Relaxed structures from a DFT study of BMe3 adsorbed on α-cristobalite SiO2(101) with 2.4 OSiMe3 and 2.4 OH per nm²

They can include metastable forms and reference structures, such as a clean host or a free molecule. Learned potentials proposed many of the starting structures, and made any amorphous part.

A slab (BC15H57O64Si36), relaxed in r2SCAN+rVV10 with the first 40 atoms held:
173
Lattice="12.8567 0 0 -2.0524 12.6918 0 0 0 33" pbc="T T F"
H 7.08 2.814 5
H 3.353 5.987 5
H -0.375 9.16 5
H 8.755 12.333 5
H 1.73 0.184 5.474
H 10.859 3.357 5.474
H 7.132 6.53 5.474
H 3.405 9.703 5.474
O 5.86 1.102 6.332
O 2.133 4.275 6.332
O 11.262 7.448 6.332
O 7.535 10.621 6.332
Si 6.589 2.542 6.355
Si 2.862 5.715 6.355
Si -0.866 8.888 6.355
Si 8.264 12.061 6.355
Si 2.254 0.294 6.843
O 9.267 0.518 6.773
Si 11.383 3.467 6.843
O 5.539 3.691 6.773
Si 7.656 6.64 6.843
O 1.812 6.864 6.773
Si 3.929 9.813 6.843
O 10.941 10.037 6.773
O 0 2.816 6.898
O 9.129 5.989 6.898
O 5.402 9.162 6.898
O 1.675 12.335 6.898
Si 5.232 0.017 7.345
O 2.383 1.84 7.29
Si 1.505 3.19 7.345
O 11.512 5.013 7.29
Si 10.634 6.363 7.345
O 7.785 8.186 7.29
Si 6.907 9.536 7.345
O 4.058 11.358 7.29
O 7.806 2.577 7.414
O 4.078 5.75 7.414
O 0.351 8.923 7.414
O 9.48 12.096 7.414
Si 9.104 1.722 7.835
Si 5.376 4.891 7.847
Si 1.649 8.068 7.838
O 10.41 2.671 7.866
O 6.681 5.845 7.866
O 2.957 9.016 7.866
Si 10.778 11.235 7.854
O -0.774 12.19 7.865
O 5.272 0.629 8.84
O 1.532 3.81 8.845
O 10.674 6.999 8.829
O 6.933 10.151 8.846
O 8.878 1.125 9.31
O 5.179 4.295 9.334
O 1.429 7.479 9.321
O 10.593 10.643 9.347
O 9.584 5.081 10.222
Si 4.831 0.189 10.328
O 0.481 1.888 10.264
Si 1.117 3.371 10.344
Si 10.24 6.558 10.319
O 5.864 8.234 10.266
Si 6.5 9.718 10.342
O 2.116 11.407 10.256
O 11.09 0.58 10.653
O 7.364 3.759 10.743
O 3.63 6.923 10.675
Si 9.594 1.169 10.752
Si 5.855 4.325 10.802
Si 2.134 7.515 10.77
O -0.115 10.104 10.814
Si -1.622 10.683 10.834
O 3.726 1.223 10.887
O 9.14 7.587 10.896
O 5.393 10.735 10.938
O 0.007 4.376 10.957
O 6.106 0.244 11.315
Si 12.549 0.899 11.277
O 9.685 2.681 11.326
O 2.395 3.427 11.328
Si 8.863 4.07 11.263
O 11.523 6.592 11.293
Si 5.099 7.226 11.277
O 7.762 9.768 11.343
Si 1.393 10.414 11.316
O 5.916 5.837 11.386
O 2.211 9.02 11.366
O -1.552 12.2 11.399
O 8.721 0.254 11.74
O 4.982 3.395 11.784
O 1.27 6.585 11.755
O 10.335 9.772 11.816
Si 5.312 12.073 11.849
Si 3.626 2.516 11.852
Si -0.092 5.723 11.852
Si 8.995 8.871 11.877
O 12.457 1.539 12.765
O 8.904 4.675 12.767
O 5.04 7.828 12.783
O 1.454 11.024 12.819
H 12.076 2.418 12.857
H 8.438 5.499 12.94
H 4.657 8.701 12.911
H 1.007 11.858 12.993
O 3.38 2.01 13.358
O -0.305 5.36 13.405
H -0.041 8.445 13.409
O 8.721 8.352 13.366
O 5.138 11.701 13.403
H 7.653 2.141 13.617
H 11.126 8.123 13.804
H 5.967 1.744 13.953
H 3.845 4.997 14.132
C -0.714 8.078 14.19
H -1.137 10.869 14.17
H 9.883 0.36 14.288
H 6.397 9.897 14.336
C 6.98 1.699 14.357
H 0.931 3.647 14.414
H 6.867 6.077 14.421
H -0.752 12.56 14.366
H 2.227 6.825 14.535
H 5.234 4.041 14.645
H 10.452 12.056 14.579
Si -0.197 6.379 14.729
C -1.375 11.748 14.774
Si 5.441 12.642 14.752
Si 3.185 2.708 14.861
C 4.192 4.276 14.875
Si 8.095 8.162 14.888
H -0.639 8.777 15.024
H 0.834 2.022 15.083
C 1.37 2.971 15.148
H 8.474 5.667 15.063
C 7.645 6.371 15.133
C 6.547 9.164 15.127
C 7.266 12.661 15.139
H 7.022 2.334 15.246
H 5.669 8.517 15.152
C 1.553 6.525 15.341
H 7.67 11.68 15.391
H 10.527 5.586 15.699
H 4.167 4.769 15.85
H 1.939 5.61 15.785
H 3.382 11.82 15.821
H 9.687 9.755 15.891
H 0.951 10.501 15.888
H 3.426 0.508 15.967
H 9.506 0.635 15.986
C 11.565 5.627 16.03
C 3.806 1.516 16.144
H 1.197 3.388 16.144
H 7.206 6.258 16.129
H 1.589 7.31 16.104
H 10.256 8.103 16.144
C 9.369 8.734 16.121
H 6.6 9.7 16.076
C 4.429 11.891 16.119
H 4.893 1.462 16.172
H 11.885 4.603 16.24
B -0.985 11.604 16.284
H 4.773 10.883 16.351
C 0.267 10.752 16.702
H 11.603 6.188 16.967
H 4.479 12.484 17.036
H 3.461 1.826 17.135
H 8.932 8.74 17.123
H -0.125 9.802 17.096
H 9.988 12.451 17.162
H 0.633 0.704 17.39
C -1.803 12.364 17.385
H 0.829 11.191 17.532
H -1.67 11.984 18.4

A slab (BC15H57O64Si36), relaxed in r2SCAN+rVV10 with the first 40 atoms held:
173
Lattice="12.8567 0 0 -2.0524 12.6918 0 0 0 33" pbc="T T F"
H 7.08 2.814 5
H 3.353 5.987 5
H -0.375 9.16 5
H 8.755 12.333 5
H 1.73 0.184 5.474
H 10.859 3.357 5.474
H 7.132 6.53 5.474
H 3.405 9.703 5.474
O 5.86 1.102 6.332
O 2.133 4.275 6.332
O 11.262 7.448 6.332
O 7.535 10.621 6.332
Si 6.589 2.542 6.355
Si 2.862 5.715 6.355
Si -0.866 8.888 6.355
Si 8.264 12.061 6.355
Si 2.254 0.294 6.843
O 9.267 0.518 6.773
Si 11.383 3.467 6.843
O 5.539 3.691 6.773
Si 7.656 6.64 6.843
O 1.812 6.864 6.773
Si 3.929 9.813 6.843
O 10.941 10.037 6.773
O 0 2.816 6.898
O 9.129 5.989 6.898
O 5.402 9.162 6.898
O 1.675 12.335 6.898
Si 5.232 0.017 7.345
O 2.383 1.84 7.29
Si 1.505 3.19 7.345
O 11.512 5.013 7.29
Si 10.634 6.363 7.345
O 7.785 8.186 7.29
Si 6.907 9.536 7.345
O 4.058 11.358 7.29
O 7.806 2.577 7.414
O 4.078 5.75 7.414
O 0.351 8.923 7.414
O 9.48 12.096 7.414
Si 9.104 1.722 7.835
Si 5.376 4.891 7.847
Si 1.649 8.068 7.838
O 10.411 2.671 7.866
O 6.681 5.845 7.866
O 2.957 9.016 7.866
Si 10.778 11.235 7.854
O -0.773 12.19 7.865
O 5.273 0.628 8.84
O 1.532 3.809 8.845
O 10.675 6.999 8.829
O 6.933 10.15 8.847
O 8.879 1.125 9.31
O 5.178 4.295 9.333
O 1.429 7.479 9.32
O 10.592 10.642 9.347
O 9.59 5.076 10.219
Si 4.835 0.184 10.329
O 0.487 1.883 10.264
Si 1.121 3.366 10.345
Si 10.244 6.553 10.318
O 5.87 8.229 10.264
Si 6.503 9.714 10.342
O 2.12 11.402 10.254
O 11.091 0.581 10.653
O 7.366 3.759 10.737
O 3.632 6.923 10.67
Si 9.595 1.167 10.752
Si 5.856 4.322 10.8
Si 2.135 7.513 10.768
O -0.113 10.104 10.81
Si -1.621 10.68 10.834
O 3.728 1.215 10.891
O 9.143 7.579 10.901
O 5.396 10.728 10.941
O 0.01 4.368 10.964
O 6.11 0.238 11.315
Si 12.551 0.897 11.277
O 9.683 2.678 11.33
O 2.401 3.423 11.326
Si 8.864 4.069 11.261
O 11.528 6.587 11.29
Si 5.101 7.224 11.274
O 7.767 9.763 11.341
Si 1.394 10.412 11.315
O 5.915 5.833 11.387
O 2.209 9.015 11.368
O -1.554 12.196 11.402
O 8.724 0.247 11.739
O 4.987 3.388 11.782
O 1.276 6.578 11.752
O 10.339 9.766 11.815
Si 3.63 2.511 11.852
Si -0.088 5.718 11.854
Si 8.998 8.865 11.878
Si 5.315 12.068 11.85
O 12.46 1.539 12.765
O 8.901 4.678 12.764
O 5.04 7.827 12.78
O 1.455 11.024 12.816
H 12.079 2.418 12.856
H 8.445 5.508 12.928
H 4.657 8.701 12.907
H 1.009 11.859 12.989
O 3.384 2.008 13.36
O -0.301 5.362 13.408
O 8.723 8.348 13.367
H -0.035 8.447 13.393
O 5.143 11.695 13.404
H 7.668 2.133 13.623
H 11.135 8.126 13.803
H 5.98 1.74 13.955
H 3.864 4.993 14.136
C -0.702 8.084 14.181
H -1.137 10.874 14.176
H 9.892 0.333 14.289
H 6.397 9.887 14.346
C 6.992 1.692 14.36
H 0.94 3.648 14.419
H 6.885 6.066 14.449
H -0.729 12.558 14.379
H 2.242 6.829 14.51
H 5.248 4.03 14.65
H 10.468 12.075 14.592
Si -0.181 6.388 14.726
C -1.363 11.753 14.784
Si 5.447 12.633 14.755
Si 3.194 2.705 14.863
C 4.207 4.269 14.879
Si 8.105 8.159 14.893
H -0.62 8.788 15.01
H 0.842 2.025 15.092
H 8.502 5.667 15.069
C 7.671 6.367 15.15
H 5.675 8.495 15.148
C 6.549 9.149 15.133
C 7.272 12.644 15.142
C 1.38 2.973 15.153
H 7.035 2.326 15.251
C 1.574 6.534 15.323
H 7.669 11.663 15.402
H 10.548 5.608 15.722
H 1.961 5.62 15.769
H 3.385 11.815 15.82
H 4.183 4.761 15.854
H 9.688 9.771 15.881
H 0.961 10.491 15.887
H 3.431 0.502 15.963
H 9.516 0.623 15.985
C 11.591 5.646 16.041
C 3.811 1.509 16.144
H 1.21 3.394 16.148
H 1.618 7.322 16.082
H 10.272 8.125 16.139
C 9.38 8.749 16.117
H 6.593 9.678 16.086
C 4.432 11.884 16.12
H 4.898 1.453 16.175
H 7.247 6.255 16.152
H 11.908 4.623 16.254
B -0.976 11.59 16.293
H 4.774 10.875 16.351
C 0.279 10.739 16.704
H 11.64 6.214 16.974
H 4.481 12.476 17.037
H 3.464 1.815 17.135
H 8.948 8.756 17.122
H -0.108 9.788 17.099
H 9.986 12.396 17.183
H 0.611 0.678 17.408
C -1.802 12.33 17.402
H 0.844 11.178 17.531
H -1.657 11.949 18.415

A slab (BC15H57O64Si36), relaxed in r2SCAN+rVV10 with the first 40 atoms held:
173
Lattice="12.8567 0 0 -2.0524 12.6918 0 0 0 33" pbc="T T F"
H 7.08 2.814 5
H 3.353 5.987 5
H -0.375 9.16 5
H 8.755 12.333 5
H 1.73 0.184 5.474
H 10.859 3.357 5.474
H 7.132 6.53 5.474
H 3.405 9.703 5.474
O 5.86 1.102 6.332
O 2.133 4.275 6.332
O 11.262 7.448 6.332
O 7.535 10.621 6.332
Si 6.589 2.542 6.355
Si 2.862 5.715 6.355
Si -0.866 8.888 6.355
Si 8.264 12.061 6.355
Si 2.254 0.294 6.843
O 9.267 0.518 6.773
Si 11.383 3.467 6.843
O 5.539 3.691 6.773
Si 7.656 6.64 6.843
O 1.812 6.864 6.773
Si 3.929 9.813 6.843
O 10.941 10.037 6.773
O 0 2.816 6.898
O 9.129 5.989 6.898
O 5.402 9.162 6.898
O 1.675 12.335 6.898
Si 5.232 0.017 7.345
O 2.383 1.84 7.29
Si 1.505 3.19 7.345
O 11.512 5.013 7.29
Si 10.634 6.363 7.345
O 7.785 8.186 7.29
Si 6.907 9.536 7.345
O 4.058 11.358 7.29
O 7.806 2.577 7.414
O 4.078 5.75 7.414
O 0.351 8.923 7.414
O 9.48 12.096 7.414
Si 9.104 1.724 7.833
Si 5.376 4.891 7.846
Si 1.648 8.068 7.842
O 10.411 2.671 7.866
O 6.681 5.844 7.866
O 2.957 9.015 7.866
Si 10.777 11.235 7.853
O -0.773 12.188 7.865
O 5.27 0.636 8.834
O 1.551 3.806 8.843
O 10.682 6.989 8.836
O 6.92 10.151 8.85
O 8.876 1.133 9.309
O 5.176 4.287 9.329
O 1.432 7.486 9.33
O 10.578 10.64 9.342
O 9.58 5.067 10.211
Si 4.836 0.193 10.322
O 0.499 1.878 10.258
Si 1.127 3.364 10.337
Si 10.239 6.542 10.323
O 5.851 8.233 10.253
Si 6.493 9.714 10.35
O 2.123 11.409 10.253
O 11.098 0.588 10.63
Si 9.602 1.171 10.746
O 7.359 3.746 10.745
O 3.613 6.934 10.716
Si 5.854 4.323 10.796
Si 2.114 7.523 10.791
O -0.117 10.101 10.775
Si -1.625 10.672 10.823
O 3.731 1.223 10.888
O 0.014 4.38 10.918
O 9.137 7.569 10.899
O 5.397 10.727 10.976
O 6.116 0.25 11.297
Si 12.555 0.891 11.265
O 9.685 2.679 11.336
O 2.393 3.424 11.337
Si 8.859 4.066 11.261
O 11.507 6.564 11.32
Si 5.099 7.228 11.276
O 7.766 9.749 11.34
Si 1.376 10.427 11.308
O 5.926 5.842 11.358
O 2.185 9.027 11.394
O -1.558 12.186 11.398
O 8.736 0.244 11.727
O 4.976 3.406 11.787
O 1.247 6.593 11.776
O 10.345 9.752 11.808
Si 3.628 2.515 11.856
Si -0.095 5.695 11.854
Si 9 8.855 11.876
Si 5.315 12.086 11.856
O 12.459 1.521 12.755
O 8.893 4.692 12.759
O 5.095 7.828 12.781
O 1.39 11.071 12.798
H 12.085 2.401 12.855
H 8.372 5.484 12.924
H 1.061 11.97 12.908
H 4.452 8.503 13.024
O 3.385 1.991 13.356
H 7.523 2.262 13.389
O -0.291 5.244 13.384
O 8.749 8.348 13.374
O 5.132 11.807 13.43
H -0.05 8.233 13.659
H 11.068 8.005 13.839
H 5.92 1.837 13.983
H 3.451 5 14.091
H 6.583 6.264 14.092
C 6.979 1.852 14.243
H 2.265 8.813 14.25
H 6.185 9.723 14.199
C -0.831 7.873 14.338
H 7.929 12.111 14.311
H 9.859 1.169 14.367
H 0.761 3.342 14.513
H 4.968 4.252 14.595
H 3.589 9.879 14.612
Si 7.622 0.155 14.668
C 9.487 0.248 14.821
C 3.908 4.347 14.842
Si -0.475 6.107 14.802
Si 8.012 8.15 14.846
Si 3.121 2.658 14.863
C 7.255 6.449 14.934
H 0.89 1.655 15.001
H 7.986 5.643 15.001
H 3.765 8.144 14.964
C 3.065 8.982 14.976
H 7.121 2.549 15.074
C 6.716 9.446 15.108
C 1.29 2.656 15.175
H 10.117 5.18 15.152
H 1.93 6.508 15.241
H -0.816 8.527 15.212
H 7.17 10.347 15.523
H 0.922 10.739 15.639
C 11.049 5.188 15.718
H 11.369 4.147 15.83
H 3.83 4.85 15.809
C 1.086 6.121 15.814
H 6.64 6.391 15.838
H 5.977 9.085 15.829
H 9.808 0.238 15.866
H 3.623 0.524 15.998
C 3.913 1.568 16.142
H 5 1.623 16.132
H 9.763 9.345 16.111
H 3.71 12.019 16.074
H 1.07 2.932 16.209
H 1.359 5.145 16.209
H 10.029 7.602 16.231
C 9.266 8.376 16.204
C 4.779 12.184 16.218
B 2.506 9.322 16.401
H 5.232 11.24 16.519
C 1.267 10.27 16.562
H 10.856 5.583 16.717
H 0.935 6.793 16.666
H 6.949 0.2 17.042
H 0.435 9.676 16.965
H 3.572 1.866 17.138
H 8.742 8.365 17.165
H 1.445 11.039 17.321
H 3.604 7.743 17.548
C 3.22 8.758 17.68
H 4.105 9.389 17.849
H 2.63 8.805 18.598

A slab (BC15H57O64Si36), relaxed in r2SCAN+rVV10 with the first 40 atoms held:
173
Lattice="12.8567 0 0 -2.0524 12.6918 0 0 0 33" pbc="T T F"
H 7.08 2.814 5
H 3.353 5.987 5
H -0.375 9.16 5
H 8.755 12.333 5
H 1.73 0.184 5.474
H 10.859 3.357 5.474
H 7.132 6.53 5.474
H 3.405 9.703 5.474
O 5.86 1.102 6.332
O 2.133 4.275 6.332
O 11.262 7.448 6.332
O 7.535 10.621 6.332
Si 6.589 2.542 6.355
Si 2.862 5.715 6.355
Si -0.866 8.888 6.355
Si 8.264 12.061 6.355
Si 2.254 0.294 6.843
O 9.267 0.518 6.773
Si 11.383 3.467 6.843
O 5.539 3.691 6.773
Si 7.656 6.64 6.843
O 1.812 6.864 6.773
Si 3.929 9.813 6.843
O 10.941 10.037 6.773
O 0 2.816 6.898
O 9.129 5.989 6.898
O 5.402 9.162 6.898
O 1.675 12.335 6.898
Si 5.232 0.017 7.345
O 2.383 1.84 7.29
Si 1.505 3.19 7.345
O 11.512 5.013 7.29
Si 10.634 6.363 7.345
O 7.785 8.186 7.29
Si 6.907 9.536 7.345
O 4.058 11.358 7.29
O 7.806 2.577 7.414
O 4.078 5.75 7.414
O 0.351 8.923 7.414
O 9.48 12.096 7.414
Si 9.103 1.722 7.839
Si 1.649 8.069 7.835
Si 10.778 11.238 7.846
O 10.411 2.67 7.866
Si 5.376 4.889 7.855
O 6.681 5.844 7.865
O 2.956 9.017 7.866
O -0.773 12.191 7.866
O 5.274 0.654 8.829
O 1.53 3.805 8.846
O 10.675 6.974 8.84
O 6.934 10.154 8.846
O 8.884 1.132 9.32
O 5.191 4.296 9.347
O 1.427 7.471 9.31
O 10.581 10.641 9.333
O 2.141 11.42 10.218
Si 4.845 0.207 10.318
O 0.468 1.883 10.264
Si 1.102 3.368 10.342
O 9.576 5.057 10.255
Si 10.238 6.531 10.329
O 5.894 8.228 10.27
Si 6.527 9.712 10.347
O 11.089 0.576 10.669
O 3.641 6.928 10.654
O -0.085 10.106 10.733
Si 9.592 1.166 10.768
O 7.343 3.756 10.809
Si 5.835 4.332 10.834
Si 2.143 7.513 10.752
Si -1.594 10.669 10.798
O 3.743 1.231 10.9
O -0.005 4.381 10.945
O 9.132 7.561 10.893
O 5.416 10.713 10.966
O 6.13 0.242 11.289
Si 12.556 0.877 11.274
O 2.367 3.417 11.338
Si 8.85 4.064 11.314
O 11.515 6.585 11.313
Si 5.099 7.241 11.28
O 2.231 9.024 11.331
O 7.809 9.771 11.325
Si 1.413 10.415 11.259
O 9.667 2.669 11.366
O 5.903 5.848 11.404
O -1.536 12.18 11.386
O 1.273 6.592 11.737
O 8.733 0.233 11.753
O 4.939 3.417 11.815
O 10.395 9.733 11.78
Si 3.597 2.518 11.876
Si -0.085 5.723 11.851
Si 9.037 8.859 11.852
Si 5.316 12.064 11.854
O 12.494 1.479 12.78
O 8.91 4.674 12.816
O 5.009 7.878 12.77
O 1.448 11.026 12.761
H 12.108 2.352 12.907
H 4.634 8.76 12.864
H 0.989 11.856 12.924
H 8.464 5.508 12.991
O 3.318 2.001 13.365
H 7.403 2.109 13.399
O -0.258 5.357 13.406
O 8.794 8.361 13.361
O 5.103 11.71 13.408
H 0.223 8.487 13.613
H 5.718 1.764 13.795
H 11.395 8.097 13.963
H 9.271 11.353 14.123
C 6.735 1.736 14.181
H 6.311 4.552 14.198
H 0.989 3.539 14.336
H 2.45 6.692 14.272
H 6.743 6.239 14.359
C -0.446 8.048 14.359
H 6.356 10.01 14.416
H -0.576 12.412 14.442
H 9.691 0.496 14.503
H 10.659 10.394 14.637
Si 7.27 0.045 14.726
H 5.119 5.765 14.745
C 6.157 5.432 14.827
Si 0.06 6.298 14.752
Si 2.698 1.812 14.889
Si 8.608 9.066 14.861
C 9.618 10.632 14.868
H 6.799 2.44 15.011
C 2.26 0.021 15.145
C 1.145 2.807 15.128
C 1.889 6.3 15.124
H 6.259 8.383 15.082
C 6.794 9.333 15.149
H 1.04 12.013 15.066
H 0.27 2.155 15.154
H -0.395 8.684 15.247
C 9.027 0.202 15.319
H 2.285 5.313 15.363
H 8.509 4.058 15.727
H 3.098 11.94 15.723
H 10.86 5.491 15.833
H 9.595 11.128 15.841
H 7.367 11.983 15.767
H 4.306 3.407 15.869
H 8.895 6.858 15.932
H 2.092 6.954 15.978
C 4.14 11.987 16.042
H 9.069 0.994 16.074
C 3.974 2.395 16.116
H 1.194 3.345 16.077
C 11.908 5.559 16.128
C 9.231 7.875 16.145
H 6.621 9.747 16.146
H -0.219 12.601 16.147
H 4.853 1.753 16.152
H 10.318 7.857 16.206
B 6.698 5.288 16.29
H 4.466 10.966 16.255
H -0.609 4.551 16.365
C 7.926 4.359 16.601
H 7.515 3.437 17.04
H -0.893 6.158 17.04
H 4.185 12.554 16.975
H 3.534 2.421 17.117
H 5.596 7.031 17.148
H 8.841 8.148 17.129
H 8.594 4.763 17.366
C 5.974 6.051 17.454
H 5.075 5.467 17.7
H 6.549 6.156 18.376
